Relaxed structures from a DFT study of these cases:
- the reaction Zr* + F* + HNMe2(g) → Zr(NMe2)* + HF(g) at the added Zr atom (originally bonded to 6 F) on β-ZrF4(100) with one added ZrF4 unit
- the reaction Zr(NMe2)* + 3 F* → ZrF3(NMe2)(g) at the added Zr atom (originally bonded to 6 F) on β-ZrF4(100) with one added ZrF4 unit
- the reaction Zr* + 4 F* → ZrF4(g) at the added Zr atom (originally bonded to 6 F) on β-ZrF4(100) with one added ZrF4 unit
- the reaction Zr* + 4 F* + HNMe2(g) → ZrF3(NMe2)(g) + HF(g) at the added Zr atom (originally bonded to 6 F) on β-ZrF4(100) with one added ZrF4 unit
- the etch reaction ZrF4(s) + HNMe2(g) → ZrF3(NMe2)(g) + HF(g) of bulk ZrF4 (C2/c)
- the reaction Zr* + F* + Ga(NMe2)3(g) → Zr(NMe2)* + GaF(NMe2)2(g) at the added Zr atom (originally bonded to 6 F) on β-ZrF4(100) with one added ZrF4 unit
- the reaction Zr* + 4 F* + Ga(NMe2)3(g) → ZrF3(NMe2)(g) + GaF(NMe2)2(g) at the added Zr atom (originally bonded to 6 F) on β-ZrF4(100) with one added ZrF4 unit
- the added Zr atom (originally bonded to 6 F) carrying 1 NMe2 (the surface has 1 F fewer) on β-ZrF4(100) with one added ZrF4 unit

They can include metastable forms and reference structures, such as a clean host or a free molecule. Learned potentials proposed many of the starting structures, and made any amorphous part.

A slab (C2F131H6NZr33), relaxed in r2SCAN+rVV10 with the first 54 atoms held:
173
Lattice="12.5928 0 0 3.1541 12.1914 0 0 0 35" pbc="T T F"
F 8.293 0.229 6.013
F 3.203 1.425 6
F 3.574 6.325 6.014
F 11.076 7.521 6
F 10.513 4.226 6.604
F 6.764 6.041 6.618
F 5.794 10.322 6.604
F 14.638 12.137 6.617
F 1.495 4.386 6.896
F 9.369 10.482 6.896
F 5.878 0.895 7.079
F 13.751 6.991 7.079
F 4.005 3.724 7.285
F 11.879 9.819 7.285
Zr 4.113 1.719 7.613
Zr 2.83 5.574 7.57
Zr 11.987 7.815 7.613
Zr 10.704 11.67 7.57
F 10.845 2.102 8.087
F 6.126 8.197 8.088
F 8.74 5.354 8.188
F 4.021 11.45 8.188
F 11.486 5.972 8.32
F 6.767 12.068 8.32
F 4.787 5.819 8.4
F 12.66 11.915 8.4
Zr 11.532 0.152 8.48
Zr 10.416 4.125 8.471
Zr 6.812 6.248 8.48
Zr 5.697 10.221 8.471
F 7.436 0.999 9.049
F 2.662 2.151 9
F 2.717 7.094 9.049
F 10.536 8.247 9.001
F 0.376 1.393 9.327
F 5.309 2.244 9.284
F 8.855 3.015 9.265
F 12.305 3.808 9.312
F 6.688 4.335 9.289
F 8.249 7.488 9.327
F 13.182 8.34 9.285
F 4.135 9.111 9.265
F 7.586 9.904 9.312
F 14.561 10.431 9.289
F 2.225 4.56 9.396
F 10.1 10.656 9.396
F 10.72 0.757 10.428
Zr 7.088 2.545 10.386
Zr 1.327 2.974 10.4
F 10.132 5.055 10.414
F 6.001 6.853 10.428
Zr 2.369 8.641 10.386
Zr 9.201 9.069 10.4
F 5.413 11.15 10.414
F 14.057 7.054 11.428
F 11.022 9.429 11.41
F 6.189 0.981 11.453
F 1.845 1.198 11.456
F 8.64 1.622 11.487
F 3.101 3.369 11.488
F 8.04 4.023 11.469
F 9.708 7.3 11.457
F 3.923 7.737 11.509
F 3.323 10.138 11.474
F 8.671 10.731 11.54
F 12.289 2.457 11.566
F 5.621 3.5 11.552
F 13.413 4.635 11.56
F 7.548 8.556 11.55
F 13.519 9.577 11.576
F 12.232 0.099 12.345
Zr 9.381 5.383 12.334
F 7.489 6.166 12.299
Zr 4.673 11.487 12.349
Zr 10.608 1.466 12.366
F 10.302 3.483 12.371
Zr 5.892 7.559 12.368
F 5.585 9.597 12.418
F 5.088 5.702 12.82
F 11.389 5.683 12.775
F 6.68 11.813 12.768
F 13.011 11.781 12.782
F 10.599 11.344 12.958
Zr 12.145 9.926 13.122
F 4.63 1.797 13.195
Zr 4.303 3.809 13.174
F 2.685 5.184 13.222
Zr 13.393 5.995 13.175
F 12.441 7.892 13.189
Zr 8.699 12.092 13.171
F 2.218 7.456 13.828
F 10.424 9.032 13.848
F 9.355 6.719 13.949
F 1.496 0.609 13.991
F 9.288 1.8 13.975
F 2.609 2.802 13.958
F 6.272 3.629 14.046
F 13.045 4.03 14.038
F 8.66 4.328 14.018
F 7.145 7.884 14.022
F 4.642 7.951 14.044
F 8.361 10.213 14.038
F 6.915 1.217 14.07
F 11.797 1.837 14.087
F 3.87 10.405 14.064
F 13.97 9.761 14.16
Zr 0.977 2.313 15.125
F 4.191 4.422 15.134
F 12.874 6.265 15.117
Zr 8.887 8.397 15.095
Zr 3.053 8.795 15.106
F 11.842 10.864 15.061
F 4.895 0.23 15.15
Zr 7.848 2.756 15.155
F 10.746 7.634 15.821
F 9.635 3.145 16.13
F 3.534 6.899 16.059
F 7.254 9.174 16.126
F 0.224 0.691 16.249
F 2.662 1.447 16.2
F 1.921 3.821 16.225
F 14.055 8.198 16.241
F 8.266 0.945 16.267
F 6.109 2.306 16.307
F 9.704 9.943 16.278
F 7.505 4.375 16.45
F 15.045 10.429 16.411
F 12.171 3.078 16.489
F 8.355 6.941 16.469
F 4.613 9.157 16.48
Zr 11.18 11.187 17.008
Zr 4.535 1.186 17.054
Zr 3.358 5.106 17.051
Zr 12.382 7.246 17.134
F 12.161 9.407 17.057
F 5.433 5.477 17.156
F 6.802 11.489 17.174
F 11.485 5.413 17.321
F 14.081 5.925 17.365
F 4.05 3.166 17.484
F 9.43 12.189 17.456
F 13.084 11.772 17.635
Zr 6.104 9.697 17.859
Zr 15.16 11.812 17.889
Zr 10.713 3.487 17.974
Zr 7.321 5.816 17.993
F 6.239 7.617 17.997
F 4.494 11.204 18.044
F 9.201 4.937 18.261
F 10.62 7.741 18.269
F 11.732 1.52 18.447
F 8.02 9.605 18.51
F 9.308 2.358 18.623
F 13.074 7.687 18.846
F 4.359 1.048 18.924
F 3.502 5.365 18.91
F 10.725 10.419 18.855
F 6.711 4.788 19.439
F 8.298 7.104 19.388
F 11.621 3.936 19.576
F 14.9 10.981 19.555
F 5.601 9.535 19.669
Zr 9.594 8.741 19.805
H 10.951 6.177 20.138
F 8.916 10.066 20.987
C 11.19 6.579 21.121
H 12.279 6.579 21.225
N 10.65 7.924 21.286
H 10.765 5.901 21.87
C 10.893 8.442 22.623
H 10.464 9.436 22.731
H 11.97 8.497 22.814
H 10.452 7.782 23.378

A slab (C2F131H6NZr33), relaxed in r2SCAN+rVV10 with the first 54 atoms held:
173
Lattice="12.5928 0 0 3.1541 12.1914 0 0 0 35" pbc="T T F"
F 8.293 0.229 6.013
F 3.203 1.425 6
F 3.574 6.325 6.014
F 11.076 7.521 6
F 10.513 4.226 6.604
F 6.764 6.041 6.618
F 5.794 10.322 6.604
F 14.638 12.137 6.617
F 1.495 4.386 6.896
F 9.369 10.482 6.896
F 5.878 0.895 7.079
F 13.751 6.991 7.079
F 4.005 3.724 7.285
F 11.879 9.819 7.285
Zr 4.113 1.719 7.613
Zr 2.83 5.574 7.57
Zr 11.987 7.815 7.613
Zr 10.704 11.67 7.57
F 10.845 2.102 8.087
F 6.126 8.197 8.088
F 8.74 5.354 8.188
F 4.021 11.45 8.188
F 11.486 5.972 8.32
F 6.767 12.068 8.32
F 4.787 5.819 8.4
F 12.66 11.915 8.4
Zr 11.532 0.152 8.48
Zr 10.416 4.125 8.471
Zr 6.812 6.248 8.48
Zr 5.697 10.221 8.471
F 7.436 0.999 9.049
F 2.662 2.151 9
F 2.717 7.094 9.049
F 10.536 8.247 9.001
F 0.376 1.393 9.327
F 5.309 2.244 9.284
F 8.855 3.015 9.265
F 12.305 3.808 9.312
F 6.688 4.335 9.289
F 8.249 7.488 9.327
F 13.182 8.34 9.285
F 4.135 9.111 9.265
F 7.586 9.904 9.312
F 14.561 10.431 9.289
F 2.225 4.56 9.396
F 10.1 10.656 9.396
F 10.72 0.757 10.428
Zr 7.088 2.545 10.386
Zr 1.327 2.974 10.4
F 10.132 5.055 10.414
F 6.001 6.853 10.428
Zr 2.369 8.641 10.386
Zr 9.201 9.069 10.4
F 5.413 11.15 10.414
F 14.057 7.054 11.427
F 11.022 9.429 11.41
F 6.187 0.983 11.454
F 1.845 1.198 11.456
F 8.639 1.621 11.486
F 3.102 3.37 11.488
F 8.04 4.023 11.469
F 9.709 7.3 11.456
F 3.923 7.737 11.509
F 3.323 10.139 11.474
F 8.669 10.732 11.538
F 12.288 2.457 11.566
F 5.621 3.5 11.553
F 13.414 4.635 11.561
F 7.549 8.556 11.551
F 13.52 9.577 11.576
F 12.232 0.099 12.345
Zr 9.381 5.384 12.333
F 7.489 6.165 12.298
Zr 4.673 11.488 12.35
Zr 10.608 1.466 12.366
F 10.302 3.483 12.37
Zr 5.892 7.559 12.368
F 5.586 9.597 12.419
F 5.088 5.703 12.821
F 11.389 5.684 12.775
F 6.68 11.815 12.768
F 13.011 11.781 12.781
F 10.599 11.345 12.955
Zr 12.145 9.927 13.121
F 4.63 1.798 13.201
Zr 4.302 3.809 13.174
F 2.685 5.186 13.224
Zr 13.393 5.996 13.175
F 12.44 7.892 13.187
Zr 8.699 12.092 13.17
F 2.218 7.459 13.826
F 9.354 6.722 13.947
F 10.425 9.035 13.85
F 1.496 0.609 13.991
F 9.288 1.801 13.975
F 2.605 2.803 13.953
F 6.274 3.631 14.045
F 13.043 4.033 14.041
F 8.661 4.33 14.019
F 7.143 7.881 14.022
F 4.642 7.951 14.044
F 8.359 10.21 14.034
F 6.916 1.218 14.068
F 11.798 1.837 14.087
F 3.869 10.405 14.064
F 13.968 9.761 14.162
Zr 0.977 2.313 15.124
F 4.191 4.417 15.135
F 12.875 6.27 15.118
Zr 8.886 8.397 15.094
Zr 3.054 8.796 15.107
F 11.841 10.87 15.058
F 4.9 0.226 15.151
Zr 7.847 2.757 15.154
F 10.741 7.633 15.82
F 9.635 3.148 16.128
F 3.533 6.894 16.054
F 7.252 9.174 16.125
F 2.667 1.449 16.193
F 1.921 3.82 16.226
F 14.059 8.198 16.244
F 0.23 0.693 16.253
F 8.265 0.948 16.267
F 6.107 2.306 16.304
F 9.702 9.947 16.274
F 15.046 10.432 16.41
F 12.17 3.076 16.489
F 7.505 4.375 16.453
F 8.352 6.942 16.469
F 4.611 9.153 16.484
F 12.157 9.406 17.047
Zr 11.179 11.188 17.004
Zr 4.535 1.186 17.053
Zr 3.359 5.106 17.052
Zr 12.381 7.246 17.133
F 5.434 5.48 17.156
F 6.799 11.49 17.172
F 11.485 5.412 17.317
F 14.081 5.924 17.367
F 6.276 0 17.457
F 4.051 3.166 17.487
F 13.083 11.771 17.632
Zr 6.106 9.698 17.86
Zr 15.16 11.811 17.889
Zr 10.712 3.487 17.973
Zr 7.322 5.817 17.993
F 6.243 7.618 18.004
F 4.492 11.201 18.049
F 9.203 4.94 18.263
F 10.621 7.735 18.267
F 11.728 1.52 18.446
F 8.024 9.607 18.507
F 9.305 2.361 18.621
F 13.079 7.698 18.839
F 10.725 10.417 18.849
F 4.355 1.046 18.922
F 3.503 5.368 18.91
F 6.71 4.793 19.441
F 8.305 7.106 19.397
F 11.621 3.937 19.574
F 14.891 10.983 19.555
F 5.609 9.538 19.673
Zr 9.6 8.741 19.805
H 10.883 6.143 20.177
F 8.933 10.071 20.988
C 11.227 6.594 21.108
H 12.321 6.586 21.099
N 10.715 7.951 21.256
H 10.877 5.961 21.931
C 11.074 8.531 22.539
H 12.164 8.585 22.635
H 10.661 9.533 22.634
H 10.696 7.913 23.361

A slab (C2F131H6NZr33), relaxed in r2SCAN+rVV10 with the first 54 atoms held:
173
Lattice="12.5928 0 0 3.1541 12.1914 0 0 0 35" pbc="T T F"
F 8.293 0.229 6.013
F 3.203 1.425 6
F 3.574 6.325 6.014
F 11.076 7.521 6
F 10.513 4.226 6.604
F 6.764 6.041 6.618
F 5.794 10.322 6.604
F 14.638 12.137 6.617
F 1.495 4.386 6.896
F 9.369 10.482 6.896
F 5.878 0.895 7.079
F 13.751 6.991 7.079
F 4.005 3.724 7.285
F 11.879 9.819 7.285
Zr 4.113 1.719 7.613
Zr 2.83 5.574 7.57
Zr 11.987 7.815 7.613
Zr 10.704 11.67 7.57
F 10.845 2.102 8.087
F 6.126 8.197 8.088
F 8.74 5.354 8.188
F 4.021 11.45 8.188
F 11.486 5.972 8.32
F 6.767 12.068 8.32
F 4.787 5.819 8.4
F 12.66 11.915 8.4
Zr 11.532 0.152 8.48
Zr 10.416 4.125 8.471
Zr 6.812 6.248 8.48
Zr 5.697 10.221 8.471
F 7.436 0.999 9.049
F 2.662 2.151 9
F 2.717 7.094 9.049
F 10.536 8.247 9.001
F 0.376 1.393 9.327
F 5.309 2.244 9.284
F 8.855 3.015 9.265
F 12.305 3.808 9.312
F 6.688 4.335 9.289
F 8.249 7.488 9.327
F 13.182 8.34 9.285
F 4.135 9.111 9.265
F 7.586 9.904 9.312
F 14.561 10.431 9.289
F 2.225 4.56 9.396
F 10.1 10.656 9.396
F 10.72 0.757 10.428
Zr 7.088 2.545 10.386
Zr 1.327 2.974 10.4
F 10.132 5.055 10.414
F 6.001 6.853 10.428
Zr 2.369 8.641 10.386
Zr 9.201 9.069 10.4
F 5.413 11.15 10.414
F 6.2 0.973 11.45
F 14.058 7.06 11.435
F 11.025 9.442 11.408
F 1.841 1.195 11.456
F 8.642 1.625 11.484
F 3.096 3.365 11.491
F 5.619 3.502 11.545
F 8.038 4.028 11.467
F 9.711 7.304 11.455
F 3.923 7.738 11.51
F 3.32 10.138 11.477
F 8.68 10.729 11.548
F 12.289 2.455 11.566
F 13.411 4.638 11.555
F 7.547 8.558 11.551
F 13.515 9.578 11.57
Zr 9.382 5.384 12.332
F 7.49 6.172 12.308
F 12.229 0.096 12.351
Zr 10.607 1.466 12.365
F 10.303 3.484 12.368
Zr 5.889 7.56 12.37
F 5.581 9.594 12.417
Zr 4.67 11.485 12.351
F 5.085 5.704 12.811
F 11.391 5.686 12.768
F 6.678 11.807 12.762
F 13.003 11.781 12.784
F 10.6 11.343 13.002
Zr 12.149 9.922 13.123
F 4.627 1.797 13.161
Zr 4.303 3.81 13.171
F 2.683 5.179 13.211
Zr 13.393 5.992 13.177
F 12.445 7.895 13.201
Zr 8.694 12.096 13.168
F 10.406 9.028 13.818
F 9.362 6.716 13.95
F 2.218 7.442 13.85
F 1.5 0.614 13.989
F 9.284 1.8 13.967
F 2.633 2.797 13.985
F 6.263 3.629 14.036
F 13.055 4.015 14.026
F 8.658 4.326 14.012
F 7.142 7.9 14.027
F 6.902 1.226 14.066
F 11.794 1.838 14.085
F 4.635 7.948 14.05
F 14.002 9.77 14.13
F 8.352 10.227 14.056
F 3.884 10.407 14.078
F 4.859 0.261 15.133
Zr 0.976 2.308 15.125
Zr 7.846 2.757 15.148
F 4.191 4.461 15.127
F 12.856 6.244 15.109
Zr 8.893 8.398 15.088
Zr 3.046 8.801 15.119
F 11.88 10.788 15.098
F 10.762 7.676 15.815
F 9.624 3.132 16.135
F 3.51 6.946 16.098
F 0.196 0.674 16.231
F 8.274 0.923 16.237
F 2.632 1.44 16.23
F 1.922 3.821 16.221
F 13.981 8.222 16.208
F 7.296 9.171 16.172
F 6.111 2.31 16.298
F 9.714 9.955 16.27
F 7.481 4.383 16.411
F 8.36 6.921 16.433
F 15.041 10.411 16.439
F 12.174 3.054 16.491
F 4.637 9.18 16.486
Zr 4.528 1.197 17.042
Zr 3.357 5.116 17.044
Zr 11.176 11.191 17.016
F 5.418 5.527 17.147
Zr 12.359 7.219 17.147
F 12.116 9.405 17.214
F 6.81 11.492 17.17
F 11.481 5.374 17.255
F 14.078 5.925 17.338
F 6.269 0.024 17.41
F 4.058 3.176 17.466
F 13.085 11.778 17.651
Zr 6.123 9.708 17.877
Zr 15.168 11.819 17.896
Zr 10.719 3.471 17.977
Zr 7.33 5.807 17.976
F 6.279 7.642 18.022
F 4.501 11.223 18.045
F 9.188 4.874 18.218
F 10.58 7.604 18.272
F 11.787 1.529 18.477
F 9.345 2.296 18.621
F 8.069 9.7 18.582
F 4.373 1.052 18.916
F 3.482 5.344 18.907
F 13.064 7.593 18.87
F 10.573 10.51 18.871
F 8.347 7.016 19.322
F 6.698 4.723 19.374
F 11.569 4.014 19.582
F 14.903 10.984 19.563
F 5.589 9.568 19.675
Zr 9.603 8.742 19.775
H 12.359 10.51 20.776
N 11.235 8.766 20.886
H 13.314 9.028 20.943
H 12.019 6.818 21.14
H 10.269 6.883 21.062
F 8.366 8.952 21.215
C 12.394 9.533 21.258
C 11.162 7.43 21.44
H 12.435 9.686 22.342
H 11.05 7.432 22.53

A slab (C2F131H6NZr33), relaxed in r2SCAN+rVV10 with the first 54 atoms held:
173
Lattice="12.5928 0 0 3.1541 12.1914 0 0 0 35" pbc="T T F"
F 8.293 0.229 6.013
F 3.203 1.425 6
F 3.574 6.325 6.014
F 11.076 7.521 6
F 10.513 4.226 6.604
F 6.764 6.041 6.618
F 5.794 10.322 6.604
F 14.638 12.137 6.617
F 1.495 4.386 6.896
F 9.369 10.482 6.896
F 5.878 0.895 7.079
F 13.751 6.991 7.079
F 4.005 3.724 7.285
F 11.879 9.819 7.285
Zr 4.113 1.719 7.613
Zr 2.83 5.574 7.57
Zr 11.987 7.815 7.613
Zr 10.704 11.67 7.57
F 10.845 2.102 8.087
F 6.126 8.197 8.088
F 8.74 5.354 8.188
F 4.021 11.45 8.188
F 11.486 5.972 8.32
F 6.767 12.068 8.32
F 4.787 5.819 8.4
F 12.66 11.915 8.4
Zr 11.532 0.152 8.48
Zr 10.416 4.125 8.471
Zr 6.812 6.248 8.48
Zr 5.697 10.221 8.471
F 7.436 0.999 9.049
F 2.662 2.151 9
F 2.717 7.094 9.049
F 10.536 8.247 9.001
F 0.376 1.393 9.327
F 5.309 2.244 9.284
F 8.855 3.015 9.265
F 12.305 3.808 9.312
F 6.688 4.335 9.289
F 8.249 7.488 9.327
F 13.182 8.34 9.285
F 4.135 9.111 9.265
F 7.586 9.904 9.312
F 14.561 10.431 9.289
F 2.225 4.56 9.396
F 10.1 10.656 9.396
F 10.72 0.757 10.428
Zr 7.088 2.545 10.386
Zr 1.327 2.974 10.4
F 10.132 5.055 10.414
F 6.001 6.853 10.428
Zr 2.369 8.641 10.386
Zr 9.201 9.069 10.4
F 5.413 11.15 10.414
F 6.211 0.949 11.43
F 1.824 1.186 11.448
F 9.709 7.291 11.438
F 8.64 1.641 11.487
F 3.082 3.33 11.504
F 8.028 4.054 11.461
F 13.379 4.651 11.534
F 14.083 7.053 11.459
F 3.916 7.739 11.49
F 10.971 9.447 11.497
F 3.305 10.152 11.462
F 8.686 10.735 11.548
F 12.28 2.462 11.561
F 5.626 3.477 11.563
F 7.558 8.558 11.558
F 13.494 9.566 11.556
Zr 9.377 5.392 12.342
Zr 4.662 11.483 12.349
F 12.213 0.099 12.378
Zr 10.604 1.468 12.369
F 10.29 3.491 12.383
F 7.486 6.193 12.36
Zr 5.884 7.559 12.362
F 5.561 9.578 12.39
F 5.087 5.687 12.745
F 11.386 5.684 12.779
F 6.672 11.776 12.766
F 12.974 11.776 12.764
F 4.596 1.793 13.129
F 2.687 5.164 13.101
Zr 8.689 12.099 13.15
Zr 4.303 3.823 13.186
Zr 13.397 5.974 13.155
F 12.49 7.877 13.184
Zr 12.178 9.909 13.176
F 10.575 11.291 13.159
F 9.371 6.771 13.932
F 1.521 0.658 13.964
F 6.897 1.298 13.953
F 9.295 1.799 13.972
F 13.103 4.051 14.043
F 8.619 4.34 14.025
F 2.182 7.286 14.029
F 4.561 7.862 13.984
F 10.525 8.952 14.024
F 8.359 10.171 14.044
F 3.904 10.418 14.039
F 11.815 1.885 14.069
F 2.685 2.841 14.09
F 6.206 3.672 14.095
F 7.072 7.985 14.059
F 14.123 9.712 14.056
F 4.865 0.23 15.081
Zr 0.981 2.298 15.143
Zr 7.817 2.742 15.143
F 4.144 4.645 15.115
F 12.68 6.265 15.121
Zr 8.832 8.424 15.122
Zr 3.098 8.791 15.13
F 12.081 10.669 15.122
F 9.606 3.136 16.118
F 8.089 6.751 16.147
F 4.879 9.247 16.112
F 0.171 0.638 16.172
F 8.223 0.92 16.172
F 6.066 2.22 16.237
F 10.491 7.551 16.163
F 13.884 8.264 16.182
F 2.572 1.466 16.264
F 1.867 3.942 16.273
F 3.503 7.042 16.3
F 9.789 9.986 16.25
F 12.175 3.028 16.47
F 7.41 4.261 16.519
F 7.477 9.145 16.467
F 2.669 10.262 16.554
Zr 4.495 1.106 17.039
Zr 12.322 7.167 17.008
Zr 11.236 11.225 17.047
Zr 3.357 5.117 17.1
F 6.746 11.441 17.05
F 11.402 5.329 17.158
F 13.288 11.79 17.219
F 5.397 5.503 17.312
F 4.069 3.164 17.363
F 11.988 9.247 17.368
F 9.376 12.15 17.411
F 14.004 6.104 17.534
Zr 10.721 3.394 17.949
Zr 7.401 5.835 17.926
Zr 5.952 9.673 17.928
Zr 15.219 11.804 17.918
F 6.417 7.629 18.146
F 4.587 11.433 18.202
F 9.164 4.741 18.279
F 11.86 1.526 18.473
F 9.392 2.164 18.574
F 8.87 7.159 18.688
F 4.339 9.013 18.734
F 4.267 1.038 18.9
F 11.638 7.229 18.89
F 11.313 11.255 18.915
F 3.332 5.147 18.975
F 7.152 9.999 19.352
F 11.639 3.985 19.499
F 14.698 10.998 19.528
F 6.91 5.226 19.641
Zr 10.013 7.588 20.456
F 11.107 9.074 20.909
F 8.312 7.898 21.255
N 10.614 6.019 21.506
H 10.074 3.986 21.586
H 12.426 4.948 21.582
H 8.711 5.121 21.564
H 12.6 6.709 21.627
C 9.722 4.96 21.945
C 11.985 5.872 21.968
H 9.668 4.924 23.039
H 12.023 5.85 23.063

A molecule (C2F3H6NZr), relaxed in r2SCAN+rVV10:
13
C2F3H6NZr
Zr -0.756 1.153 1.215
F -1.368 2.654 0.188
F -2.317 0.259 1.882
F 0.491 1.635 2.582
N 0.165 -0.105 -0.05
C 1.518 -0.619 -0.086
C -0.669 -0.582 -1.139
H 2.027 -0.329 -1.013
H 1.527 -1.714 -0.028
H 2.096 -0.23 0.754
H -0.262 -0.288 -2.114
H -1.68 -0.162 -1.071
H -0.771 -1.674 -1.12
